Relaxed point defects in SnGe2O6 (P42/mnm)

Each is one defect in a periodic cell, named by the atoms that it adds and removes. Nearby atoms may have rearranged, and its site needn't be the most stable one. Unless it was free, the lattice is the bulk crystal's, which may come from another functional.

O in place of one Sn atom (Ge20O61Sn9, charge -1, atomic moments summing to 0.9 μB), loosely relaxed in r2SCAN:
90
Lattice="0 4.5332 8.9301 9.0665 -4.5332 0 4.5332 9.0665 0" pbc="T T T"
Sn 4.472 0.026 0.006
Sn 9.09 0.015 0.007
Sn 9.027 4.553 0.004
O 10.466 6.001 0.007
Ge 2.228 2.238 1.432
Ge 6.786 -2.248 1.487
Ge 6.785 2.271 1.492
Ge 11.332 2.299 1.542
Ge 6.725 6.865 1.475
O 5.456 -0.892 1.559
O 9.988 -0.861 1.584
O 3.637 0.917 1.602
O 8.17 0.939 1.569
O 5.45 3.624 1.566
O 9.976 3.638 1.57
O 8.126 5.438 1.589
O 3.626 5.493 1.56
O 5.439 8.115 1.569
O 12.657 5.552 1.655
Ge 4.592 9.035 2.84
O 7.703 -1.312 2.882
O 5.911 1.345 2.9
O 1.367 1.362 2.866
O 10.414 1.38 2.912
O 3.187 3.185 2.858
O 7.721 3.163 2.901
O 5.894 5.846 2.897
O 10.37 5.917 2.893
O 3.153 7.734 2.888
O 7.749 7.693 2.901
Ge 4.549 -0.021 2.974
Ge 9.073 0.017 2.986
Ge 4.536 4.525 2.962
Ge 9.041 4.55 2.974
Sn 2.298 2.247 4.435
O 0.867 3.691 4.427
O 12.784 5.343 4.421
Sn 6.786 6.799 4.448
Sn 11.364 6.778 4.432
O 5.346 8.216 4.437
O 3.745 0.821 4.461
O 8.272 0.801 4.518
Sn 6.826 2.242 4.486
O 5.384 3.697 4.468
O 9.883 3.716 4.47
O 8.204 5.328 4.491
O 3.696 5.359 4.452
Sn 2.27 6.818 4.496
O 9.925 8.238 4.474
Ge 4.521 4.536 5.934
Ge 4.541 9.063 5.91
Ge 9.201 -0.116 5.988
O 3.241 3.144 6
Ge 9.069 4.536 5.966
O 5.888 5.879 6.037
O 10.412 5.907 6.016
O 7.715 7.696 6.032
O 12.254 7.718 6.007
Ge 9.065 9.049 5.955
O 5.923 10.368 5.99
O 5.924 1.343 6.083
O 10.369 1.382 6.064
O 7.753 3.099 6.106
O 3.168 7.713 6.063
O 0.992 3.557 7.279
O 3.616 5.441 7.325
O 5.445 8.157 7.333
O 3.631 10.012 7.324
O 8.158 9.975 7.331
O 5.429 3.663 7.36
O 10.002 3.68 7.357
O 8.157 5.453 7.362
Ge 6.779 6.805 7.435
Ge 11.34 6.818 7.371
O 9.966 8.154 7.352
Ge 6.78 11.348 7.421
O 8.097 0.706 7.517
Ge 6.704 2.344 7.483
Ge 2.236 6.772 7.498
O 12.975 9.076 8.665
O 12.134 7.797 8.833
O 3.137 3.046 8.92
O 7.61 3.119 8.921
O 1.431 6.008 8.925
O 5.96 5.971 8.928
O 10.588 6.054 8.929
O 7.621 7.62 8.925
O 3.138 7.665 8.928
Sn 4.538 9.094 8.91
O 6.01 10.468 8.912

O in place of one Sn atom (Ge20O61Sn9, charge -3, atomic moments summing to 0.9 μB), loosely relaxed in r2SCAN:
90
Lattice="0 4.5332 8.9301 9.0665 -4.5332 0 4.5332 9.0665 0" pbc="T T T"
O 7.581 -1.39 0.007
Sn 9.072 -0.024 0.003
O 12.166 3.053 0
O 10.478 6.011 0.008
O 8.543 -3.825 0.4
Ge 2.257 2.228 1.438
Ge 11.381 2.287 1.439
Ge 6.739 -2.197 1.488
Ge 6.805 2.256 1.489
Ge 6.761 6.835 1.481
O 5.438 -0.877 1.573
O 9.965 -0.929 1.59
O 3.65 0.904 1.585
O 8.148 0.907 1.577
O 5.461 3.598 1.561
O 9.977 3.637 1.569
O 3.646 5.421 1.588
O 8.15 5.444 1.583
O 5.498 8.09 1.614
O 12.608 5.463 1.687
O 7.694 -1.335 2.894
O 1.352 1.338 2.868
O 5.893 1.352 2.895
O 10.438 1.36 2.86
O 3.183 3.152 2.866
O 7.722 3.172 2.887
O 5.926 5.821 2.907
O 10.401 5.917 2.894
O 3.186 7.693 2.885
O 7.771 7.678 2.909
Ge 4.637 8.945 2.908
Ge 4.535 -0.002 2.987
Ge 9.081 0.008 2.993
Ge 4.547 4.501 2.963
Ge 9.072 4.531 2.96
O 3.678 0.804 4.45
Sn 2.246 2.265 4.445
O 5.382 3.678 4.443
O 12.795 5.314 4.419
O 8.272 0.824 4.454
Sn 6.84 2.234 4.475
O 0.833 3.708 4.469
O 9.913 3.708 4.453
O 3.724 5.336 4.454
O 8.274 5.365 4.458
Sn 2.277 6.778 4.455
Sn 6.822 6.773 4.457
Sn 11.366 6.774 4.476
O 5.378 8.186 4.476
O 9.919 8.247 4.474
Ge 4.561 4.489 5.942
Ge 4.533 9.048 5.934
O 5.798 1.412 6.008
O 10.452 1.355 6.03
O 3.226 3.141 6.002
O 7.68 3.263 6.009
Ge 9.084 4.54 5.955
O 5.912 5.861 6.03
O 3.181 7.699 6.036
O 7.728 7.692 6.033
O 12.258 7.677 6.033
Ge 9.058 9.081 5.955
O 5.903 10.369 6.004
Ge 9.096 -0.022 6.103
O 10.431 5.889 6.053
O 8.066 0.958 7.161
O 0.949 3.591 7.338
O 9.965 3.61 7.339
O 3.661 5.438 7.313
O 5.46 8.132 7.342
O 9.973 8.175 7.347
O 3.636 9.958 7.324
O 8.122 9.968 7.341
Ge 6.848 2.223 7.427
O 5.467 3.616 7.356
O 8.163 5.453 7.358
Ge 6.806 6.79 7.434
Ge 6.736 11.391 7.43
Ge 2.252 6.764 7.46
Ge 11.382 6.843 7.48
O 3.148 3.041 8.924
Sn 4.501 4.532 8.908
O 10.482 5.932 8.924
O 1.527 5.963 8.915
O 5.976 5.958 8.926
O 7.637 7.617 8.929
O 3.143 7.665 8.918
Sn 4.552 9.092 8.915
Sn 9.057 9.093 8.921
O 6.025 10.454 8.924

O in place of one Sn atom (Ge20O61Sn9, charge +1, atomic moments summing to 0.8 μB), loosely relaxed in r2SCAN:
90
Lattice="0 4.5332 8.9301 9.0665 -4.5332 0 4.5332 9.0665 0" pbc="T T T"
O 3.126 -1.478 0.009
Sn 4.458 0.06 0.004
O 1.424 1.424 0.008
O 5.96 1.441 0
O 7.629 3.082 0
O 10.494 5.967 0
Ge 2.222 2.249 1.438
Ge 6.727 -2.223 1.474
Ge 6.789 2.268 1.494
Ge 11.347 2.289 1.494
Ge 6.843 6.766 1.479
O 5.428 -0.881 1.558
O 9.982 -0.881 1.575
O 3.616 0.924 1.608
O 8.158 0.922 1.572
O 5.451 3.631 1.579
O 10 3.633 1.584
O 8.154 5.41 1.572
O 3.621 5.471 1.569
O 5.424 8.111 1.588
O 12.76 5.682 1.678
O 3.2 7.755 2.849
O 7.724 -1.365 2.865
O 1.37 1.315 2.871
O 5.898 1.353 2.899
O 10.435 1.391 2.897
O 3.162 3.171 2.869
O 7.722 3.164 2.898
O 5.866 5.907 2.866
O 10.382 5.908 2.885
O 7.724 7.706 2.884
Ge 4.542 0.006 2.976
Ge 9.092 0.031 2.956
Ge 4.51 4.513 2.962
Ge 9.057 4.53 2.984
Ge 4.54 9.087 2.961
Sn 2.287 2.237 4.445
O 0.855 3.682 4.411
O 3.694 5.374 4.443
O 3.741 0.828 4.479
O 8.245 0.794 4.474
Sn 6.81 2.259 4.478
Sn 11.342 2.298 4.477
O 5.353 3.705 4.475
O 9.896 3.72 4.47
O 8.2 5.328 4.477
O 12.771 5.357 4.465
Sn 6.793 6.804 4.457
Sn 11.341 6.79 4.451
O 5.346 8.229 4.458
O 9.921 8.245 4.462
Ge 9.151 -0.075 5.907
Ge 4.512 4.578 5.935
O 10.359 1.374 6.035
O 3.159 3.187 6.038
Ge 9.066 4.538 5.963
O 5.883 5.892 6.036
O 10.417 5.9 6.026
O 7.715 7.707 6.035
O 12.29 7.707 6.03
Ge 4.528 9.049 5.951
Ge 9.08 9.038 5.956
O 5.903 10.397 6.029
O 5.935 1.339 6.085
O 7.738 3.105 6.098
O 3.163 7.704 6.06
O 1.108 3.671 7.264
O 3.599 5.458 7.323
O 9.993 8.144 7.338
O 3.631 9.985 7.34
O 9.981 3.65 7.354
O 5.378 3.667 7.354
O 8.15 5.447 7.352
Ge 6.79 6.802 7.439
Ge 11.345 6.788 7.401
O 5.454 8.159 7.351
O 8.184 9.968 7.352
O 8.158 0.717 7.487
Ge 6.667 2.385 7.473
Ge 2.213 6.767 7.485
Ge 6.825 11.272 7.45
O 13.095 9.122 8.549
O 7.578 3.13 8.914
Sn 9.068 4.535 8.929
O 10.54 6.01 8.927
O 3.109 7.641 8.925
O 12.157 7.675 8.858
Sn 9.078 9.029 8.925
Sn 4.523 9.067 8.927
O 5.972 10.5 8.929

Ge in place of one O atom (Ge21O59Sn10, charge +2), loosely relaxed in r2SCAN:
90
Lattice="0 4.5332 8.9301 9.0665 -4.5332 0 4.5332 9.0665 0" pbc="T T T"
O 10.481 1.429 0.01
O 5.934 1.478 0.001
O 7.622 3.085 0.001
O 12.156 3.102 0.009
Sn 4.537 4.576 0.022
O 5.969 6.011 0.008
O 12.69 5.63 1.321
Ge 6.667 -2.276 1.398
Ge 2.531 2.206 1.448
Ge 6.752 2.304 1.488
Ge 11.312 2.264 1.466
Ge 6.839 6.812 1.487
O 5.492 -0.891 1.594
O 9.805 -0.849 1.622
O 3.695 0.829 1.565
O 8.063 0.936 1.577
O 9.982 3.625 1.561
O 5.462 3.676 1.589
O 8.149 5.437 1.579
O 3.607 5.47 1.592
O 5.482 8.191 1.594
Ge 9.411 -2.58 2.448
O 10.429 5.862 2.847
O 7.831 -1.528 2.89
O 5.855 1.382 2.9
O 10.413 1.406 2.895
O 3.279 3.22 2.898
O 7.72 3.165 2.889
O 5.883 5.961 2.897
O 3.137 7.695 2.882
O 7.744 7.712 2.892
Ge 4.569 -0.019 2.988
Ge 9.033 0.217 2.975
Ge 9.061 4.506 2.964
Ge 4.574 4.615 2.991
Ge 4.518 8.812 3.144
O 3.664 0.801 4.431
O 0.802 3.66 4.363
O 8.189 0.815 4.47
Sn 6.764 2.303 4.461
Sn 11.32 2.279 4.507
Sn 2.406 2.38 4.504
O 9.905 3.714 4.465
O 5.387 3.779 4.476
O 8.259 5.342 4.457
O 3.697 5.389 4.472
Sn 11.268 6.71 4.494
Sn 6.868 6.789 4.483
O 9.92 8.241 4.459
O 12.611 5.208 4.613
O 5.391 8.186 4.586
Ge 9.03 -0.039 5.938
O 10.392 1.304 6.015
O 5.859 1.36 6.013
O 7.732 3.15 6.022
Ge 9.057 4.509 5.963
Ge 4.562 4.601 5.964
O 5.89 5.934 6.047
O 12.232 7.678 6.012
Ge 4.521 9.084 6.029
Ge 9.07 9.061 5.961
O 5.898 10.458 5.977
O 3.225 3.217 6.085
O 10.363 5.889 6.093
O 3.17 7.681 6.095
O 7.744 7.715 6.052
O 8.134 0.874 7.336
O 0.914 3.576 7.3
O 5.483 3.636 7.305
O 8.107 5.447 7.327
O 8.132 9.967 7.336
Ge 6.806 2.25 7.402
O 9.945 3.602 7.375
O 3.635 5.448 7.362
Ge 2.244 6.776 7.43
Ge 6.783 6.826 7.442
Ge 11.318 6.807 7.448
O 5.47 8.212 7.383
O 9.995 8.171 7.356
O 3.615 10.007 7.392
Ge 6.812 11.316 7.436
O 3.123 3.087 8.922
O 7.536 3.153 8.889
Sn 4.588 4.49 8.885
Sn 8.984 4.574 8.9
O 1.48 5.924 8.871
O 3.116 7.644 8.92
Sn 9.038 9.051 8.919
O 10.424 10.526 8.866
Sn 4.586 13.541 8.873

Ge in place of one O atom (Ge21O59Sn10, charge +4), loosely relaxed in r2SCAN:
90
Lattice="0 4.5332 8.9301 9.0665 -4.5332 0 4.5332 9.0665 0" pbc="T T T"
O 7.644 -1.519 0.035
O 3.131 -1.429 0.013
O 1.501 1.477 0.032
O 5.937 1.468 0.005
O 7.629 3.062 0.003
O 12.186 3.093 0.024
O 6.004 6.028 0.027
Ge 2.545 2.361 1.345
Ge 6.651 -2.275 1.438
Ge 11.3 2.212 1.43
Ge 6.761 2.287 1.482
Ge 6.9 6.781 1.5
O 9.938 -1.021 1.634
O 5.472 -0.874 1.582
O 3.586 0.883 1.596
O 8.115 0.877 1.554
O 9.99 3.582 1.561
O 5.45 3.655 1.581
O 3.614 5.431 1.563
O 8.169 5.399 1.585
O 5.528 8.217 1.617
O 12.82 5.482 1.681
Ge 9.343 -2.448 2.831
O 7.789 -1.431 2.905
O 10.426 1.338 2.868
O 5.873 1.359 2.884
O 7.729 3.115 2.885
O 3.203 3.18 2.856
O 10.434 5.853 2.856
O 5.877 5.972 2.891
O 3.078 7.597 2.886
O 7.775 7.694 2.892
Ge 4.555 0 2.988
Ge 9.01 0.251 3.005
Ge 9.064 4.455 2.962
Ge 4.578 4.602 2.965
Ge 4.47 8.607 3.028
O 12.854 5.382 4.336
O 0.786 3.661 4.377
O 3.689 0.799 4.451
O 8.212 0.845 4.512
Sn 11.28 2.197 4.51
Sn 2.429 2.349 4.522
Sn 6.752 2.287 4.473
O 5.351 3.736 4.451
O 9.91 3.676 4.457
O 3.691 5.349 4.454
O 8.275 5.313 4.45
Sn 11.215 6.722 4.501
Sn 6.897 6.771 4.48
O 5.435 8.229 4.491
O 9.919 8.252 4.46
Ge 9.025 -0.051 5.981
O 5.867 1.35 6.041
O 7.719 3.14 6.042
Ge 9.055 4.477 5.958
Ge 4.58 4.583 5.962
O 5.901 5.915 6.029
O 3.19 7.741 5.991
O 12.247 7.658 5.995
Ge 4.585 9.089 5.972
Ge 9.081 9.052 5.975
O 5.918 10.469 5.997
O 10.407 1.29 6.061
O 3.228 3.227 6.097
O 10.42 5.82 6.079
O 7.763 7.691 6.052
O 8.13 5.404 7.346
O 3.641 5.481 7.345
O 5.5 8.197 7.338
O 3.665 10.009 7.33
O 8.142 0.868 7.375
Ge 6.798 2.243 7.428
O 0.922 3.597 7.351
O 5.489 3.639 7.352
O 9.97 3.57 7.356
Ge 2.288 6.809 7.398
Ge 6.808 6.797 7.439
Ge 11.355 6.792 7.44
O 10.012 8.134 7.353
O 8.151 9.965 7.355
Ge 6.834 11.333 7.456
O 3.172 7.705 8.827
Sn 0.063 4.534 8.921
Sn 4.547 4.537 8.904
Sn 9.033 4.5 8.901
O 10.514 5.909 8.911
Sn 9.058 9.017 8.918
Sn 4.609 9.134 8.909
O 10.488 10.466 8.914

Ge in place of one O atom (Ge21O59Sn10, charge +6), loosely relaxed in r2SCAN:
90
Lattice="0 4.5332 8.9301 9.0665 -4.5332 0 4.5332 9.0665 0" pbc="T T T"
O 3.196 -1.456 0.004
O 7.421 -1.292 0.001
Ge 2.103 -0.018 0.003
Sn 4.843 0.056 0.008
Sn 9.171 4.417 0.018
O 10.738 5.787 -0.001
O 6.032 5.985 0.015
O 3.239 0.86 1.249
O 5.471 8.416 1.299
Ge 11.292 2.138 1.487
Ge 6.833 2.338 1.503
Ge 6.915 6.605 1.544
Ge 6.78 -2.201 1.561
O 5.354 -0.941 1.624
O 9.89 -0.911 1.564
O 8.113 0.943 1.606
Ge 2.268 2.518 1.637
O 10.066 3.589 1.611
O 5.448 3.652 1.557
O 3.571 5.344 1.57
O 8.274 5.418 1.557
O 12.788 5.66 1.619
O 5.757 1.362 2.825
O 3.3 7.717 2.784
O 7.668 -1.272 2.922
O 10.427 1.32 2.895
O 1.39 1.427 2.897
O 7.707 3.206 2.89
O 5.846 5.949 2.864
O 10.471 5.896 2.914
O 7.656 7.742 2.853
Ge 9.022 0.034 3.004
O 3.258 3.162 2.957
Ge 4.559 4.55 2.96
Ge 9.131 4.525 2.999
Ge 4.588 9.14 2.964
Ge 4.55 -0.08 3.087
Sn 6.771 2.244 4.421
O 5.368 3.705 4.425
O 8.231 5.392 4.425
Sn 2.314 6.845 4.372
O 5.43 8.308 4.431
O 3.694 0.805 4.495
O 8.233 0.86 4.479
Sn 2.261 2.279 4.521
O 0.842 3.741 4.496
O 9.908 3.71 4.472
O 3.698 5.349 4.455
O 12.834 5.394 4.46
Sn 6.773 6.798 4.491
Sn 11.412 6.818 4.511
O 9.924 8.206 4.506
Ge 9.104 0.099 5.944
Ge 4.551 4.484 5.864
Ge 9.003 4.56 5.914
Ge 4.58 9.088 5.931
O 5.889 1.36 6.036
O 10.471 1.423 5.999
O 7.631 3.261 5.983
O 10.426 5.851 6.009
O 3.282 7.701 5.956
O 7.714 7.731 6.034
Ge 9.127 9.028 5.969
O 3.129 3.21 6.122
O 5.765 5.919 6.089
O 12.35 7.725 6.139
O 5.864 10.488 6.112
O 8.233 1.145 7.287
O 5.359 3.61 7.312
O 8.107 5.473 7.316
Ge 2.266 7.043 7.259
O 10.058 8.115 7.342
O 3.581 9.878 7.333
Ge 6.779 2.35 7.364
O 9.882 3.613 7.352
Ge 11.296 6.668 7.41
Ge 6.832 6.87 7.424
O 5.463 8.192 7.351
O 8.274 9.929 7.397
Ge 6.938 11.115 7.436
O 0.904 3.945 7.667
O 3.259 5.387 7.661
Sn 8.958 4.587 8.924
O 10.44 5.919 8.918
O 5.97 6.126 8.927
O 12.196 7.353 8.922
O 2.856 7.629 8.913
O 7.662 7.647 8.929
Sn 4.53 9.067 8.916
Sn 12.796 9.14 8.913

Ge in place of one O atom (Ge21O59Sn10, charge +3, atomic moments summing to 0.8 μB), loosely relaxed in r2SCAN:
90
Lattice="0 4.5332 8.9301 9.0665 -4.5332 0 4.5332 9.0665 0" pbc="T T T"
O 3.129 -1.442 0.009
O 10.503 1.401 0.001
O 5.947 1.462 0.004
O 7.627 3.074 0.002
O 12.178 3.093 0.013
Sn 4.577 4.584 0.006
O 5.991 6.016 0.021
Ge 6.661 -2.293 1.416
Ge 2.573 2.24 1.401
Ge 11.32 2.24 1.447
Ge 6.764 2.292 1.486
O 12.731 5.554 1.492
Ge 6.877 6.785 1.498
O 5.493 -0.899 1.59
O 9.85 -0.893 1.639
O 3.681 0.831 1.577
O 8.095 0.915 1.571
O 9.995 3.601 1.565
O 5.459 3.656 1.587
O 3.619 5.448 1.584
O 8.168 5.413 1.582
O 5.498 8.211 1.618
Ge 9.386 -2.49 2.561
O 7.818 -1.5 2.902
O 5.876 1.359 2.895
O 10.434 1.384 2.884
O 7.726 3.143 2.889
O 3.249 3.19 2.886
O 10.433 5.852 2.857
O 5.893 5.952 2.896
O 3.129 7.648 2.886
O 7.764 7.697 2.894
Ge 4.579 -0.024 2.995
Ge 9.042 0.242 2.987
Ge 9.068 4.478 2.969
Ge 4.583 4.599 2.984
Ge 4.506 8.723 3.097
O 3.684 0.799 4.438
O 0.812 3.656 4.365
O 8.215 0.822 4.488
Sn 6.767 2.289 4.469
Sn 2.421 2.364 4.531
O 9.915 3.689 4.464
O 5.378 3.751 4.468
O 8.273 5.321 4.459
O 12.718 5.267 4.503
O 3.704 5.369 4.466
Sn 11.253 6.708 4.502
Sn 2.246 6.771 4.513
Sn 6.888 6.769 4.484
O 5.419 8.198 4.546
O 9.925 8.234 4.466
Ge 9.04 -0.051 5.959
O 5.875 1.343 6.027
O 10.407 1.292 6.036
O 7.734 3.14 6.032
Ge 9.065 4.488 5.963
Ge 4.577 4.585 5.964
O 5.901 5.918 6.042
O 12.247 7.668 6.007
Ge 4.551 9.08 6.003
Ge 9.08 9.051 5.969
O 5.914 10.452 5.993
O 3.237 3.216 6.098
O 10.4 5.848 6.088
O 3.185 7.703 6.055
O 7.754 7.703 6.052
O 0.927 3.58 7.327
O 5.497 3.625 7.325
O 8.124 5.427 7.332
O 8.149 0.867 7.356
Ge 6.813 2.239 7.413
O 9.966 3.584 7.373
O 3.646 5.456 7.359
Ge 2.27 6.784 7.415
Ge 6.799 6.809 7.443
Ge 11.34 6.793 7.445
O 10.007 8.144 7.355
O 5.483 8.197 7.364
O 3.643 10 7.367
O 8.151 9.962 7.35
Ge 6.832 11.319 7.449
O 7.6 3.076 8.927
Sn 0.062 4.494 8.893
Sn 4.589 4.495 8.887
Sn 9.006 4.547 8.894
O 1.494 5.962 8.911
O 3.151 7.658 8.884
Sn 9.054 9.026 8.92
O 10.465 10.485 8.885

Ge in place of one O atom (Ge21O59Sn10, charge +5, atomic moments summing to 0.7 μB), loosely relaxed in r2SCAN:
90
Lattice="0 4.5332 8.9301 9.0665 -4.5332 0 4.5332 9.0665 0" pbc="T T T"
O 3.136 -1.374 0.007
O 7.46 -1.324 0
Sn 4.856 0.019 0.004
Ge 2.069 0.13 0.006
Sn 9.141 4.463 0.005
O 6.028 5.978 0.017
O 3.414 0.856 1.346
O 5.489 8.343 1.346
Ge 11.277 2.154 1.49
Ge 6.829 2.336 1.501
Ge 6.87 6.665 1.534
Ge 6.783 -2.222 1.552
O 5.374 -0.966 1.623
O 9.908 -0.919 1.562
O 8.124 0.942 1.602
Ge 2.278 2.483 1.623
O 5.433 3.643 1.566
O 10.027 3.592 1.597
O 3.574 5.367 1.574
O 8.246 5.456 1.554
O 12.783 5.626 1.631
O 5.787 1.363 2.83
O 3.268 7.72 2.794
O 7.677 -1.288 2.912
O 10.419 1.322 2.896
O 1.409 1.393 2.883
O 7.697 3.213 2.891
O 5.846 5.942 2.872
O 10.469 5.88 2.909
O 7.647 7.742 2.866
Ge 4.51 -0.04 3.033
Ge 9.021 0.029 2.999
O 3.232 3.183 2.953
Ge 9.109 4.533 2.987
Ge 4.553 4.554 2.977
Ge 4.579 9.12 2.977
Sn 6.763 2.252 4.429
Sn 11.364 2.311 4.384
O 8.229 5.386 4.432
O 5.408 8.293 4.443
O 3.694 0.827 4.483
O 8.238 0.858 4.481
Sn 2.261 2.276 4.514
O 0.833 3.725 4.485
O 5.35 3.716 4.456
O 9.894 3.705 4.466
O 3.698 5.373 4.462
O 12.825 5.403 4.459
Sn 6.774 6.793 4.491
Sn 11.38 6.828 4.498
O 9.893 8.221 4.476
Ge 9.106 0.062 5.944
Ge 4.513 4.52 5.913
Ge 9.01 4.55 5.918
Ge 4.565 9.097 5.94
O 5.904 1.34 6.036
O 10.487 1.389 6.019
O 7.655 3.233 5.996
O 10.42 5.851 6.006
O 3.251 7.725 5.963
O 7.701 7.743 6.034
Ge 9.103 9.046 5.957
O 3.126 3.216 6.1
O 5.794 5.916 6.09
O 12.32 7.721 6.123
O 5.859 10.481 6.098
O 8.248 1.099 7.292
O 5.381 3.58 7.311
O 8.12 5.471 7.318
Ge 2.277 7.01 7.279
O 10.018 8.118 7.338
O 3.58 9.903 7.345
Ge 6.788 2.322 7.373
O 9.903 3.606 7.357
Ge 11.278 6.686 7.407
Ge 6.829 6.87 7.427
O 5.444 8.183 7.355
O 8.24 9.98 7.386
Ge 6.878 11.197 7.44
O 0.953 3.821 7.594
O 3.43 5.394 7.57
Sn 8.968 4.574 8.924
O 10.442 5.917 8.918
O 6.003 6.091 8.928
O 12.156 7.39 8.92
O 2.909 7.6 8.917
O 7.65 7.664 8.929
Sn 4.532 9.074 8.924
Sn 12.915 9.118 8.924
O 10.733 10.326 8.926

Sn in place of one O atom (Ge20O59Sn11, charge +2), loosely relaxed in r2SCAN:
90
Lattice="0 4.5332 8.9301 9.0665 -4.5332 0 4.5332 9.0665 0" pbc="T T T"
O 1.461 1.467 0.02
O 5.936 1.5 0.033
O 7.637 3.086 0.015
O 12.121 3.119 0.005
Sn 4.591 4.592 0
O 5.506 7.927 1.22
Ge 6.672 -2.237 1.414
Ge 2.404 2.401 1.423
O 12.588 5.583 1.358
Ge 6.949 6.777 1.382
Ge 11.277 2.236 1.45
Ge 6.788 2.306 1.504
O 5.428 -0.856 1.597
O 9.93 -0.931 1.587
O 3.564 0.925 1.586
O 8.09 0.886 1.593
O 9.979 3.622 1.558
O 5.513 3.739 1.613
O 8.158 5.416 1.61
O 3.629 5.479 1.557
O 7.801 -1.486 2.91
O 10.392 1.348 2.88
Sn 0.244 1.436 2.924
O 5.84 1.414 2.888
O 7.746 3.164 2.89
O 3.245 3.261 2.865
O 10.408 5.898 2.869
O 5.753 6.172 2.913
O 3.096 7.617 2.872
O 7.669 7.757 2.868
Ge 4.834 8.073 2.927
Ge 4.518 0.047 2.972
Ge 9.039 0.1 2.983
Ge 9.108 4.493 2.97
Ge 4.551 4.614 2.978
O 3.671 0.828 4.444
O 0.803 3.723 4.442
O 5.404 3.808 4.443
O 8.275 5.336 4.447
O 9.864 8.263 4.445
O 8.193 0.832 4.46
Sn 11.273 2.237 4.503
Sn 6.784 2.309 4.456
Sn 2.377 2.378 4.473
O 9.904 3.711 4.475
O 3.701 5.402 4.473
Sn 6.944 6.793 4.541
Sn 11.215 6.781 4.517
O 12.737 5.455 4.61
O 5.362 8.04 4.707
Ge 9.017 -0.012 5.947
O 5.86 1.397 6.006
O 3.215 3.244 6.045
O 7.702 3.197 6.028
Ge 9.056 4.514 5.985
Ge 4.571 4.606 5.959
O 12.189 7.745 6.035
O 3.114 7.756 6.049
Ge 4.519 9.089 6
Ge 9.082 9.096 5.963
O 5.927 10.44 5.998
O 10.387 1.332 6.06
O 5.955 5.871 6.069
O 10.379 5.875 6.096
O 7.773 7.726 6.093
O 8.112 0.944 7.319
O 0.898 3.607 7.317
O 5.442 3.669 7.332
O 3.629 5.504 7.345
O 10 8.179 7.349
O 8.178 9.996 7.316
Ge 6.758 2.305 7.412
O 9.936 3.596 7.379
O 8.139 5.458 7.36
Ge 2.254 6.822 7.431
O 5.442 8.162 7.37
O 3.649 10.035 7.383
Ge 6.821 11.336 7.399
Ge 6.792 6.821 7.462
Ge 11.331 6.817 7.453
Sn 9.04 0.03 8.852
O 3.202 3.076 8.861
O 7.516 3.18 8.9
Sn 9.012 4.54 8.926
Sn 4.537 4.58 8.907
O 10.481 5.95 8.923
O 3.132 7.698 8.891
Sn 9.049 9.06 8.905
O 6.143 10.396 8.87
O 10.4 10.562 8.879

Sn in place of one O atom (Ge20O59Sn11, charge +4), loosely relaxed in r2SCAN:
90
Lattice="0 4.5332 8.9301 9.0665 -4.5332 0 4.5332 9.0665 0" pbc="T T T"
O 2.982 -1.261 0.007
Sn 9.053 0.005 0.003
Sn 4.591 0.063 0.002
Sn 1.313 0.323 0.006
Sn 8.815 4.566 0.001
O 6.1 5.916 0.005
O 10.413 6.074 -0.001
O 10.17 3.737 1.397
Ge 11.404 2.068 1.499
Ge 6.829 2.234 1.509
O 12.694 5.502 1.486
Ge 6.787 6.8 1.543
O 5.442 8.155 1.547
Ge 6.783 -2.085 1.557
O 5.417 -0.854 1.595
O 9.992 -0.918 1.57
O 3.589 0.943 1.566
O 8.156 0.882 1.596
Ge 2.353 2.413 1.611
O 5.503 3.601 1.588
O 3.656 5.311 1.578
O 8.187 5.509 1.618
O 7.826 3.178 2.842
O 3.202 7.678 2.818
O 7.743 -1.325 2.921
O 1.352 1.384 2.866
O 5.892 1.372 2.894
O 10.403 1.356 2.869
O 5.906 5.908 2.91
O 10.464 5.933 2.878
O 7.727 7.746 2.891
Ge 4.533 9.06 2.934
Ge 4.522 0.035 3.011
Ge 9.072 0.005 3.009
O 3.24 3.197 2.969
Ge 4.617 4.528 3.001
Ge 9.132 4.582 2.98
Sn 6.848 2.289 4.431
O 9.952 3.737 4.442
O 3.719 5.369 4.445
O 12.788 5.353 4.429
Sn 2.276 6.793 4.42
O 5.415 8.263 4.424
O 3.717 0.845 4.488
O 8.252 0.83 4.502
Sn 2.258 2.263 4.49
O 0.837 3.717 4.488
O 5.41 3.723 4.482
O 8.283 5.385 4.452
Sn 6.86 6.834 4.487
Sn 11.373 6.815 4.488
O 9.944 8.272 4.486
Ge 4.518 4.564 5.926
Ge 9.084 4.551 5.932
O 3.242 7.718 5.948
Ge 4.598 9.048 5.905
Ge 9.071 0 5.994
O 10.42 1.386 6.046
O 3.171 3.208 6.048
O 7.756 3.214 6.004
O 5.903 5.903 6.026
O 10.417 5.901 6.043
Ge 9.136 9.115 5.951
O 5.938 1.399 6.05
O 7.826 7.716 6.089
O 12.275 7.681 6.107
O 5.871 10.435 6.055
O 5.413 3.676 7.338
O 8.166 5.421 7.34
Ge 2.35 6.938 7.311
O 5.497 8.128 7.326
O 3.641 9.833 7.334
O 8.184 10.043 7.314
O 8.167 0.976 7.438
Ge 6.787 2.454 7.364
O 0.908 3.629 7.387
O 10 3.62 7.359
O 3.593 5.475 7.363
Ge 11.402 6.599 7.421
Ge 6.826 6.767 7.411
Ge 6.79 11.339 7.41
O 10.171 8.271 7.53
O 7.564 3.161 8.927
O 10.519 5.916 8.928
O 6.002 5.985 8.927
O 12.4 7.298 8.923
O 7.648 7.544 8.927
O 3.049 7.577 8.925
Sn 4.624 9.013 8.918
Sn 11.73 9.1 8.921
